Relaxed point defects in LaBi15W8O48 (P1)

Each is one defect in a periodic cell, named by the atoms that it adds and removes. Nearby atoms may have rearranged, and its site needn't be the most stable one. Unless it was free, the lattice is the bulk crystal's, which may come from another functional.

One interstitial Bi atom (Bi31La2O96W16, charge +2, atomic moments summing to 0.9 μB), loosely relaxed in r2SCAN+rVV10:
145
Lattice="-10.8528 0.0069 -0.0082 -0.0083 -0.0165 -10.8533 0.0105 -16.3984 -0.0247" pbc="T T T"
Bi -8.221 -15.113 -10.88
W -2.694 -4.086 -10.84
O -8.007 -2.127 -10.776
O -5.554 -10.569 -10.588
O -0.502 -10.573 -10.57
O -5.289 -14.201 -10.531
O -10.559 -14.095 -10.496
O -3.141 -5.855 -10.499
O -2.295 -2.288 -10.441
O -8.229 -5.764 -10.227
O -7.15 -12.425 -9.656
O -1.699 -12.634 -9.635
O -9.661 -8.697 -9.632
O -6.617 -8.441 -9.538
O -4.061 -8.206 -9.46
O -1.426 -8.161 -9.465
O -4.222 -3.702 -9.513
O -9.456 -16.396 -9.412
O -6.759 -16.372 -9.432
O -1.319 -16.352 -9.443
O -9.68 -3.77 -9.415
O -4.046 -0.026 -9.435
O -4.381 -12.291 -9.071
O -9.77 -12.006 -9.093
O -1.517 -4.401 -9.091
O -6.894 -3.716 -9.131
Bi -5.325 -15.16 -8.201
Bi -10.79 -15.129 -8.197
W -2.788 -12.381 -8.228
W -8.21 -12.247 -8.206
Bi -0.359 -9.668 -8.236
Bi -5.261 -9.597 -8.225
Bi -2.788 -6.906 -8.236
Bi -2.633 -1.26 -8.191
O -7.904 -10.325 -8.058
Bi -8.225 -8.066 -8.13
W -0.085 -4.051 -8.059
Bi -8.067 -1.228 -8.145
O -2.592 -10.507 -8.026
O -5.507 -5.723 -7.956
W -5.242 -3.857 -8.033
Bi -8.042 -5.195 -7.939
O -8.416 -14.018 -7.812
O -10.344 -5.855 -7.788
O -2.926 -14.157 -7.71
O -0.389 -2.255 -7.73
O -5.508 -2.057 -7.689
O -1.079 -12.403 -6.949
O -6.564 -12.314 -6.879
O -4.048 -8.172 -6.774
O -1.402 -8.147 -6.784
O -3.758 -3.933 -6.843
O -4.087 -16.399 -6.702
O -1.363 -16.363 -6.711
O -6.829 -16.335 -6.72
O -6.616 -8.513 -6.654
O -9.248 -3.643 -6.742
O -9.519 -0.017 -6.717
O -9.681 -8.662 -6.61
O -3.853 -12.069 -6.397
O -9.272 -11.907 -6.377
O -1.144 -4.418 -6.376
O -6.607 -4.01 -6.365
Bi -10.651 -7.016 -5.554
Bi -8.229 -15.124 -5.452
Bi -2.778 -15.136 -5.485
W -5.382 -12.318 -5.486
W -0.021 -12.265 -5.501
Bi -5.47 -7.014 -5.502
Bi -0.085 -1.277 -5.456
Bi -2.646 -9.382 -5.445
O -8.358 -5.863 -5.446
Bi -5.526 -1.222 -5.438
W -2.643 -4.122 -5.324
O -10.6 -14.056 -5.162
O -5.228 -14.135 -5.18
La -8.072 -9.9 -5.23
W -8.106 -3.961 -5.186
O -0.358 -10.486 -5.054
O -2.379 -2.283 -5.064
O -5.686 -10.552 -4.956
O -3.105 -5.894 -5.014
O -7.926 -2.135 -4.937
O -7.153 -12.581 -4.233
O -1.669 -12.545 -4.236
O -4.093 -8.185 -4.051
O -4.284 -3.751 -4.116
O -9.481 -16.366 -4.007
O -1.311 -16.396 -4.009
O -6.769 -16.284 -3.987
O -9.485 -8.273 -4.001
O -6.752 -8.187 -3.989
O -1.394 -8.151 -4.037
O -9.684 -3.96 -4.042
O -4.044 -0.035 -3.981
O -9.737 -12.058 -3.68
O -6.932 -4.324 -3.681
O -1.517 -4.35 -3.681
O -4.324 -12.246 -3.649
Bi -10.812 -15.126 -2.76
Bi -5.3 -15.125 -2.771
W -2.741 -12.369 -2.8
W -8.193 -12.343 -2.782
Bi -0.14 -9.457 -2.779
Bi -2.828 -6.831 -2.804
Bi -2.619 -1.296 -2.769
Bi -5.434 -9.446 -2.745
Bi -8.184 -7.043 -2.716
W -5.373 -4.027 -2.685
Bi -8.073 -1.187 -2.689
O -7.793 -10.48 -2.612
W -0.022 -4.187 -2.617
O -2.87 -14.195 -2.398
O -2.455 -10.549 -2.438
O -10.589 -5.991 -2.366
O -5.023 -5.831 -2.399
O -8.437 -14.099 -2.311
O -0.222 -2.347 -2.251
O -5.738 -2.215 -2.342
O -1.029 -12.576 -1.52
O -6.541 -12.459 -1.459
O -6.722 -8.169 -1.364
O -9.241 -4.032 -1.376
O -3.784 -3.738 -1.406
O -9.533 -16.347 -1.294
O -6.779 -16.282 -1.303
O -9.423 -8.295 -1.349
O -4.03 -8.15 -1.323
O -1.311 -8.175 -1.288
O -4.09 -0.049 -1.292
O -1.371 -0.004 -1.282
O -3.804 -12.25 -0.966
O -9.269 -11.937 -0.951
O -1.174 -4.41 -0.954
O -6.543 -4.273 -0.968
La -7.969 -9.878 -0.156
Bi -2.768 -15.165 -0.092
W -5.358 -12.379 -0.085
W -0.01 -12.309 -0.075
Bi -2.68 -9.45 -0.12
Bi -10.687 -7.061 -0.072
Bi -5.549 -1.245 -0.065
Bi -5.408 -6.942 -0.029
W -8.051 -3.961 -0.031
Bi -0.052 -1.296 -0.037

One interstitial W atom (Bi30La2O96W17, charge +6), loosely relaxed in r2SCAN+rVV10:
145
Lattice="-10.8528 0.0069 -0.0082 -0.0083 -0.0165 -10.8533 0.0105 -16.3984 -0.0247" pbc="T T T"
Bi -10.758 -7.109 -10.78
Bi -5.39 -7.063 -10.839
Bi -0.067 -1.215 -10.85
O -0.269 -10.48 -10.598
O -2.323 -2.365 -10.615
O -5.185 -14.156 -10.523
O -10.559 -14.09 -10.474
O -5.711 -10.546 -10.522
O -3.208 -5.842 -10.487
O -8.236 -5.701 -9.8
O -4.396 -3.621 -9.7
O -7.101 -12.548 -9.628
O -1.63 -12.494 -9.621
O -4.074 -16.389 -9.484
O -6.758 -16.344 -9.453
O -1.356 -16.314 -9.457
O -4.079 -8.314 -9.45
O -9.465 -16.387 -9.427
O -9.523 -8.43 -9.417
O -6.731 -8.385 -9.403
O -1.37 -8.186 -9.439
O -9.587 -3.705 -9.31
O -1.573 -4.383 -9.187
O -4.318 -12.158 -9.071
O -9.712 -12.015 -9.08
O -7.073 -3.771 -9.077
Bi -5.352 -15.054 -8.251
Bi -10.779 -15.068 -8.234
W -8.164 -12.311 -8.19
W -2.74 -12.324 -8.208
Bi -5.395 -9.667 -8.185
Bi -2.884 -6.995 -8.196
O -5.158 -5.826 -8.228
W -5.311 -3.986 -8.185
Bi -0.22 -9.603 -8.144
W -0.253 -3.947 -8.103
Bi -8.072 -1.133 -8.062
Bi -2.707 -1.127 -8.119
Bi -8.111 -7.592 -8.005
W -8.382 -4.863 -7.963
O -7.775 -10.481 -7.916
O -2.475 -10.491 -7.852
O -10.182 -5.694 -7.945
O -0.443 -2.184 -7.918
O -8.424 -14.102 -7.768
O -2.908 -14.129 -7.788
O -5.472 -2.25 -7.558
O -6.487 -12.518 -6.869
O -1.037 -12.483 -6.911
O -3.786 -4.086 -6.925
O -9.264 -3.506 -6.907
O -6.842 -4.477 -6.822
O -6.785 -16.289 -6.732
O -4.079 -16.312 -6.737
O -1.376 -16.318 -6.722
O -9.542 -8.485 -6.692
O -6.666 -8.414 -6.658
O -4.048 -8.253 -6.726
O -1.359 -8.209 -6.731
O -9.51 -0.003 -6.702
O -3.809 -12.117 -6.366
O -1.119 -4.396 -6.436
O -9.226 -12.006 -6.338
O -8.62 -5.692 -5.953
Bi -8.208 -15.066 -5.472
Bi -2.777 -15.031 -5.507
W -10.835 -12.283 -5.482
W -5.356 -12.326 -5.47
Bi -2.626 -9.509 -5.481
Bi -10.756 -7.073 -5.38
Bi -5.384 -7.088 -5.396
W -2.701 -4.102 -5.448
Bi -5.466 -1.161 -5.437
Bi -0.097 -1.153 -5.402
La -8.108 -9.924 -5.293
O -7.691 -2.298 -5.325
O -2.524 -2.28 -5.244
O -10.592 -14.082 -5.069
O -5.717 -10.54 -5.073
O -0.262 -10.472 -5.111
W -8.233 -3.997 -5.135
O -5.154 -14.135 -5.04
O -2.972 -5.863 -4.97
O -7.108 -12.552 -4.209
O -1.635 -12.485 -4.191
O -4.402 -3.798 -4.246
O -9.684 -3.799 -4.114
O -9.496 -16.378 -4.035
O -3.996 -16.35 -3.996
O -6.774 -16.292 -4.002
O -1.313 -16.343 -4.018
O -9.477 -8.307 -4.01
O -4.077 -8.254 -4.027
O -6.752 -8.209 -3.984
O -1.381 -8.218 -4.006
O -7.004 -4.54 -3.85
O -9.716 -12.048 -3.651
O -1.608 -4.08 -3.687
O -4.293 -12.106 -3.631
O -10.569 -5.934 -2.943
Bi -10.776 -15.06 -2.79
Bi -5.337 -15.053 -2.819
W -8.166 -12.331 -2.766
W -2.727 -12.305 -2.766
Bi -2.811 -6.96 -2.758
W -5.41 -4.13 -2.798
Bi -5.487 -9.507 -2.718
Bi -0.135 -9.514 -2.729
Bi -2.656 -1.173 -2.735
Bi -8.188 -7.119 -2.649
W -0.204 -4.21 -2.575
Bi -8.107 -1.146 -2.636
O -7.8 -10.476 -2.544
O -5.059 -5.908 -2.493
O -2.906 -14.117 -2.367
O -2.38 -10.486 -2.386
O -5.874 -2.407 -2.361
O -8.416 -14.117 -2.339
O -10.783 -2.406 -2.228
O -6.494 -12.487 -1.462
O -1.008 -12.529 -1.477
O -3.85 -3.809 -1.541
O -1.359 -16.369 -1.325
O -9.509 -16.345 -1.303
O -6.808 -16.301 -1.313
O -9.488 -8.261 -1.283
O -6.757 -8.244 -1.304
O -4.03 -8.25 -1.295
O -1.312 -8.165 -1.265
O -4.08 -0.035 -1.306
O -9.431 -4.447 -1.218
O -1.28 -4.584 -1.061
O -6.667 -4.521 -1.038
O -3.8 -12.099 -0.94
O -9.202 -12.009 -0.919
O -8.045 -2.267 -0.155
Bi -2.774 -15.092 -0.098
W -10.815 -12.275 -0.059
W -5.356 -12.33 -0.065
Bi -2.622 -9.521 -0.104
W -8.107 -4.057 -0.086
W -2.817 -4.081 -0.082
Bi -8.216 -15.051 -0.043
La -8.096 -9.862 -0.04
Bi -5.522 -1.159 -0.038

One interstitial W atom (Bi30La2O96W17, charge +5, atomic moments summing to 1 μB), loosely relaxed in r2SCAN+rVV10:
145
Lattice="-10.8528 0.0069 -0.0082 -0.0083 -0.0165 -10.8533 0.0105 -16.3984 -0.0247" pbc="T T T"
Bi -10.761 -7.08 -10.78
Bi -5.393 -7.039 -10.814
Bi -0.063 -1.247 -10.847
O -0.262 -10.473 -10.597
O -2.287 -2.35 -10.649
O -5.181 -14.152 -10.52
O -10.56 -14.085 -10.475
O -5.724 -10.545 -10.535
O -3.184 -5.872 -10.491
O -8.235 -5.718 -9.835
O -7.102 -12.545 -9.627
O -1.634 -12.487 -9.622
O -4.312 -3.615 -9.634
O -6.752 -16.361 -9.459
O -4.071 -16.404 -9.491
O -1.355 -16.316 -9.459
O -9.453 -16.386 -9.427
O -9.528 -8.409 -9.416
O -6.74 -8.387 -9.403
O -4.084 -8.312 -9.449
O -1.375 -8.161 -9.431
O -9.543 -3.7 -9.313
O -1.55 -4.39 -9.214
O -4.318 -12.143 -9.075
O -9.712 -12.012 -9.077
O -7.065 -3.783 -9.075
Bi -5.349 -15.073 -8.254
O -5.274 -5.85 -8.342
Bi -10.771 -15.082 -8.235
W -8.164 -12.312 -8.188
W -2.742 -12.315 -8.209
Bi -5.404 -9.652 -8.173
Bi -2.896 -6.968 -8.21
Bi -0.218 -9.574 -8.137
W -5.252 -4.005 -8.126
Bi -8.066 -1.166 -8.066
Bi -2.688 -1.155 -8.12
Bi -8.108 -7.55 -8.008
O -10.171 -5.693 -7.989
W -8.366 -4.827 -7.986
W -0.278 -3.977 -8.044
O -0.413 -2.188 -7.952
O -7.774 -10.483 -7.904
O -2.476 -10.483 -7.853
O -8.426 -14.1 -7.765
O -2.918 -14.12 -7.788
O -5.551 -2.235 -7.598
O -6.483 -12.526 -6.872
O -1.039 -12.476 -6.912
O -3.851 -4.157 -6.891
O -9.277 -3.518 -6.905
O -6.834 -4.468 -6.804
O -6.791 -16.292 -6.733
O -4.079 -16.329 -6.75
O -1.371 -16.323 -6.734
O -9.545 -8.46 -6.696
O -6.671 -8.4 -6.655
O -4.058 -8.241 -6.729
O -1.363 -8.185 -6.731
O -9.515 -0.014 -6.704
O -1.169 -4.399 -6.48
O -3.812 -12.106 -6.366
O -9.226 -12.004 -6.334
O -8.623 -5.698 -5.956
Bi -8.216 -15.086 -5.471
Bi -2.781 -15.054 -5.507
W -10.837 -12.28 -5.483
W -5.358 -12.323 -5.47
Bi -2.628 -9.491 -5.485
Bi -5.482 -1.187 -5.462
Bi -5.387 -7.08 -5.38
Bi -10.764 -7.045 -5.372
O -2.516 -2.25 -5.391
Bi -0.109 -1.181 -5.419
La -8.117 -9.907 -5.299
W -2.756 -4.082 -5.315
O -7.696 -2.296 -5.331
O -10.599 -14.078 -5.072
O -5.732 -10.538 -5.084
O -0.257 -10.465 -5.115
W -8.192 -4.016 -5.135
O -5.148 -14.133 -5.037
O -2.906 -5.905 -4.973
O -7.11 -12.552 -4.21
O -1.639 -12.477 -4.194
O -4.313 -3.794 -4.165
O -9.63 -3.832 -4.073
O -9.501 -16.391 -4.041
O -3.998 -16.37 -4
O -1.316 -16.363 -4.022
O -6.773 -16.311 -4.009
O -9.479 -8.293 -4.009
O -4.081 -8.257 -4.024
O -6.758 -8.2 -3.981
O -1.383 -8.218 -4.001
O -6.955 -4.538 -3.877
O -1.538 -4.021 -3.757
O -9.718 -12.045 -3.651
O -4.295 -12.093 -3.633
O -10.619 -5.962 -2.91
Bi -10.769 -15.079 -2.792
Bi -5.339 -15.073 -2.826
W -8.168 -12.329 -2.767
W -2.73 -12.302 -2.767
Bi -2.812 -6.95 -2.757
Bi -5.495 -9.492 -2.7
Bi -0.135 -9.502 -2.725
W -5.399 -4.131 -2.705
Bi -2.655 -1.178 -2.712
Bi -8.192 -7.104 -2.645
W -0.166 -4.203 -2.577
Bi -8.101 -1.17 -2.636
O -7.805 -10.474 -2.542
O -5.088 -5.94 -2.519
O -2.912 -14.113 -2.371
O -2.377 -10.483 -2.384
O -5.912 -2.388 -2.391
O -8.421 -14.115 -2.344
O -10.787 -2.39 -2.2
O -6.494 -12.494 -1.466
O -1.009 -12.524 -1.477
O -3.905 -3.824 -1.471
O -1.361 -16.38 -1.326
O -9.51 -16.346 -1.303
O -6.803 -16.312 -1.312
O -4.036 -8.252 -1.292
O -9.491 -8.245 -1.278
O -6.771 -8.234 -1.301
O -1.313 -8.16 -1.259
O -4.076 -0.052 -1.307
O -9.41 -4.435 -1.242
O -1.313 -4.563 -1.118
O -6.658 -4.511 -1.021
O -3.804 -12.093 -0.941
O -9.201 -12.006 -0.918
O -8.033 -2.255 -0.153
Bi -2.772 -15.11 -0.087
W -10.816 -12.271 -0.059
W -5.36 -12.328 -0.067
Bi -2.627 -9.509 -0.104
W -8.116 -4.049 -0.066
Bi -8.217 -15.065 -0.043
La -8.109 -9.848 -0.037
W -2.79 -4.084 -0.036
Bi -5.528 -1.185 -0.031

O in place of one La atom (Bi30LaO97W16, charge +1), loosely relaxed in r2SCAN+rVV10:
144
Lattice="-10.8528 0.0069 -0.0082 -0.0083 -0.0165 -10.8533 0.0105 -16.3984 -0.0247" pbc="T T T"
La -8.202 -9.706 -10.865
W -2.698 -4.125 -10.841
O -10.594 -14.148 -10.579
O -5.022 -14.126 -10.473
O -5.854 -10.56 -10.469
O -8.526 -5.917 -10.531
O -3.089 -5.929 -10.483
O -7.829 -2.304 -10.467
O -0.207 -10.503 -10.431
O -2.386 -2.336 -10.398
O -7.068 -12.757 -9.592
O -1.639 -12.56 -9.582
O -4.119 -8.341 -9.549
O -1.431 -8.256 -9.515
O -9.792 -3.83 -9.536
O -4.387 -3.834 -9.538
O -6.728 -16.386 -9.447
O -9.586 -8.17 -9.428
O -6.785 -8.137 -9.427
O -9.445 -0.035 -9.427
O -4.026 -0.047 -9.413
O -1.288 -0.016 -9.402
O -9.747 -12.234 -9.052
O -4.284 -12.003 -9.049
O -7.051 -4.402 -9.041
O -1.585 -4.433 -9.019
Bi -8.267 -6.739 -8.479
Bi -5.589 -9.627 -8.391
O -7.798 -10.516 -8.326
Bi -0.166 -9.546 -8.297
Bi -2.88 -6.985 -8.326
Bi -10.73 -15.158 -8.206
Bi -5.322 -15.161 -8.197
W -8.153 -12.342 -8.195
W -2.727 -12.313 -8.164
Bi -8.039 -1.27 -8.176
Bi -2.604 -1.287 -8.189
W -5.48 -4.132 -8.149
W -0.039 -4.143 -8.132
O -2.272 -10.498 -7.852
O -3.006 -14.103 -7.766
O -10.414 -5.922 -7.825
O -5.072 -5.93 -7.846
O -8.382 -14.14 -7.655
O -0.338 -2.36 -7.668
O -5.784 -2.346 -7.681
O -6.513 -12.391 -6.889
O -1.054 -12.584 -6.849
O -4.093 -8.289 -6.789
O -1.206 -8.188 -6.755
O -3.809 -3.859 -6.843
O -9.207 -3.846 -6.813
O -6.792 -16.403 -6.738
O -1.354 -16.367 -6.736
O -9.179 -8.309 -6.698
O -6.969 -8.255 -6.699
O -9.517 -0.037 -6.711
O -4.094 -0.033 -6.713
O -3.824 -11.982 -6.383
O -9.27 -11.935 -6.433
O -6.567 -4.465 -6.318
O -1.176 -4.489 -6.326
O -8.046 -8.687 -6.022
Bi -2.569 -9.488 -5.553
Bi -8.199 -15.106 -5.518
Bi -2.8 -15.115 -5.519
W -10.762 -12.264 -5.492
W -5.387 -12.233 -5.476
Bi -5.223 -6.986 -5.456
Bi -5.513 -1.29 -5.472
Bi -0.08 -1.272 -5.463
Bi -10.749 -6.941 -5.388
W -8.104 -4.123 -5.42
W -2.706 -4.094 -5.445
O -10.442 -14.065 -5.06
O -5.128 -14.088 -5.131
O -0.424 -10.521 -5.107
O -3.242 -5.895 -5.078
O -2.394 -2.307 -5.087
O -5.666 -10.495 -5.02
O -8.553 -5.885 -5.033
O -7.788 -2.314 -5.015
O -7.064 -12.576 -4.17
O -1.624 -12.63 -4.141
O -4.043 -8.24 -4.07
O -1.384 -8.142 -4.077
O -9.811 -3.788 -4.121
O -4.367 -3.762 -4.12
O -6.7 -16.388 -4.013
O -3.999 -16.393 -4.03
O -1.303 -16.37 -4.026
O -9.582 -8.182 -4.004
O -6.65 -7.965 -3.961
O -9.45 -0.025 -3.999
O -9.719 -11.983 -3.651
O -4.303 -12.156 -3.633
O -7.006 -4.375 -3.599
O -1.629 -4.393 -3.643
Bi -5.607 -9.47 -2.874
Bi -0.059 -9.478 -2.854
Bi -10.723 -15.113 -2.816
Bi -5.296 -15.094 -2.842
W -8.162 -12.286 -2.79
W -2.733 -12.308 -2.77
Bi -8.217 -6.977 -2.796
Bi -2.824 -6.933 -2.774
Bi -8.02 -1.268 -2.781
W -5.454 -4.083 -2.722
W -0.077 -4.1 -2.739
Bi -2.611 -1.245 -2.75
O -2.404 -10.496 -2.496
O -7.747 -10.522 -2.378
O -10.558 -5.879 -2.414
O -5.014 -5.869 -2.407
O -8.47 -14.078 -2.333
O -5.75 -2.286 -2.276
O -0.37 -2.306 -2.286
O -2.975 -14.1 -2.237
O -6.487 -12.596 -1.42
O -1.062 -12.447 -1.417
O -4.041 -8.243 -1.359
O -1.359 -8.202 -1.376
O -9.253 -3.831 -1.4
O -3.807 -3.815 -1.366
O -1.38 -16.394 -1.304
O -6.789 -16.349 -1.313
O -9.541 -8.259 -1.338
O -6.782 -8.192 -1.328
O -9.528 -0.027 -1.298
O -4.087 -0.006 -1.29
O -9.233 -11.987 -0.892
O -3.864 -11.985 -0.928
O -6.591 -4.384 -0.918
O -1.167 -4.389 -0.91
Bi -2.647 -9.504 -0.176
Bi -10.805 -6.957 -0.157
Bi -8.215 -15.134 -0.103
Bi -2.766 -15.113 -0.081
Bi -5.392 -6.982 -0.147
Bi -0.085 -1.279 -0.058
Bi -5.487 -1.243 -0.069
W -10.805 -12.322 -0.028
W -5.383 -12.347 -0.031
W -8.121 -4.054 -0.031

O in place of one La atom (Bi30LaO97W16, charge +3), loosely relaxed in r2SCAN+rVV10:
144
Lattice="-10.8528 0.0069 -0.0082 -0.0083 -0.0165 -10.8533 0.0105 -16.3984 -0.0247" pbc="T T T"
O -10.72 -14.153 -10.871
Bi -0.049 -1.263 -10.854
W -2.623 -4.145 -10.833
W -8.119 -4.023 -10.83
Bi -5.465 -1.229 -10.849
O -4.945 -14.09 -10.525
O -5.88 -10.527 -10.526
O -3.092 -5.921 -10.469
O -8.575 -5.843 -10.503
O -2.286 -2.361 -10.416
O -7.761 -2.269 -10.388
O -0.002 -10.509 -10.296
O -6.986 -12.764 -9.573
O -1.607 -12.551 -9.619
O -4.108 -8.343 -9.536
O -1.429 -8.276 -9.533
O -9.595 -8.15 -9.485
O -6.796 -8.111 -9.51
O -4.325 -3.8 -9.494
O -9.42 -16.375 -9.448
O -6.731 -16.333 -9.436
O -9.728 -3.775 -9.436
O -4.009 -0.06 -9.379
O -1.233 -0.045 -9.35
O -9.712 -12.535 -9.128
O -4.239 -11.941 -9.115
O -6.997 -4.424 -9.025
O -1.539 -4.434 -9.027
O -7.972 -10.513 -8.486
Bi -5.633 -9.614 -8.463
Bi -8.279 -6.733 -8.506
Bi -0.138 -9.533 -8.281
Bi -2.876 -6.99 -8.305
W -8.151 -12.352 -8.234
W -2.707 -12.306 -8.204
Bi -2.596 -1.298 -8.171
Bi -8.013 -1.24 -8.151
Bi -10.728 -15.165 -8.127
Bi -5.302 -15.132 -8.15
W -0.018 -4.165 -8.086
W -5.442 -4.111 -8.127
O -2.206 -10.505 -7.871
O -10.435 -5.98 -7.869
O -3.009 -14.095 -7.825
O -5.016 -5.904 -7.803
O -5.791 -2.343 -7.658
O -0.307 -2.405 -7.567
O -8.204 -14.094 -7.526
O -1.076 -12.632 -6.858
O -6.519 -12.096 -6.92
O -9.222 -8.314 -6.752
O -4.134 -8.277 -6.816
O -1.27 -8.171 -6.768
O -3.793 -3.796 -6.774
O -9.489 -16.391 -6.713
O -6.759 -16.396 -6.713
O -1.329 -16.355 -6.717
O -7.004 -8.335 -6.734
O -9.232 -4.045 -6.693
O -4.058 -0.045 -6.704
O -9.329 -11.882 -6.516
O -3.809 -11.969 -6.432
O -1.194 -4.583 -6.333
O -6.557 -4.5 -6.281
O -8.106 -8.724 -6.068
Bi -8.142 -15.074 -5.463
Bi -2.773 -15.111 -5.517
W -10.773 -12.27 -5.522
W -5.378 -12.244 -5.533
Bi -2.693 -9.52 -5.545
Bi -0.031 -6.955 -5.455
Bi -5.264 -6.935 -5.525
Bi -5.486 -1.274 -5.456
O -5.282 -14.093 -5.429
W -2.684 -4.12 -5.407
Bi -0.039 -1.263 -5.405
W -8.059 -4.131 -5.335
O -10.375 -14.049 -5.097
O -0.505 -10.54 -5.123
O -3.28 -5.899 -5.062
O -7.781 -2.325 -5.099
O -2.268 -2.38 -4.981
O -5.449 -10.492 -4.89
O -8.448 -5.943 -4.76
O -7.054 -12.518 -4.213
O -1.569 -12.71 -4.127
O -9.719 -8.316 -4.113
O -4.139 -8.201 -4.074
O -1.476 -8.116 -4.122
O -9.729 -3.751 -4.059
O -3.981 -16.346 -4.022
O -1.305 -16.341 -4.026
O -6.764 -8.012 -3.979
O -4.286 -3.745 -4.041
O -9.437 -0.036 -3.959
O -6.672 -0.001 -3.943
O -4.296 -12.483 -3.701
O -9.703 -11.932 -3.697
O -1.461 -4.594 -3.638
O -6.966 -4.253 -3.55
Bi -0.277 -9.59 -2.932
Bi -5.598 -9.487 -2.921
Bi -8.416 -7.214 -2.931
Bi -10.711 -15.092 -2.783
W -8.156 -12.255 -2.825
W -2.74 -12.34 -2.816
O -2.587 -10.473 -2.828
Bi -2.904 -6.914 -2.789
Bi -5.3 -15.128 -2.745
W -10.843 -4.089 -2.701
W -5.416 -4.022 -2.665
Bi -8.013 -1.234 -2.726
Bi -2.607 -1.217 -2.726
O -8.461 -14.05 -2.392
O -7.722 -10.487 -2.39
O -10.105 -5.882 -2.385
O -5.025 -5.832 -2.35
O -0.395 -2.351 -2.353
O -5.675 -2.239 -2.208
O -2.804 -14.074 -2.1
O -9.628 -8.329 -1.451
O -6.507 -12.601 -1.43
O -1.094 -12.12 -1.438
O -1.447 -8.214 -1.395
O -7.05 -7.804 -1.373
O -4.062 -16.362 -1.289
O -6.757 -16.298 -1.293
O -4.158 -8.207 -1.327
O -3.754 -3.812 -1.328
O -9.259 -3.677 -1.313
O -9.477 -0.02 -1.297
O -1.35 -0.01 -1.26
O -3.903 -11.91 -1.029
O -9.23 -11.97 -0.946
O -1.105 -4.513 -0.942
O -6.588 -4.349 -0.883
Bi -10.834 -6.993 -0.165
Bi -5.437 -6.826 -0.187
Bi -8.207 -15.088 -0.094
W -10.805 -12.31 -0.077
W -5.373 -12.328 -0.07
Bi -2.755 -9.441 -0.128
Bi -2.705 -15.085 -0.038
La -8.241 -9.704 -0.041
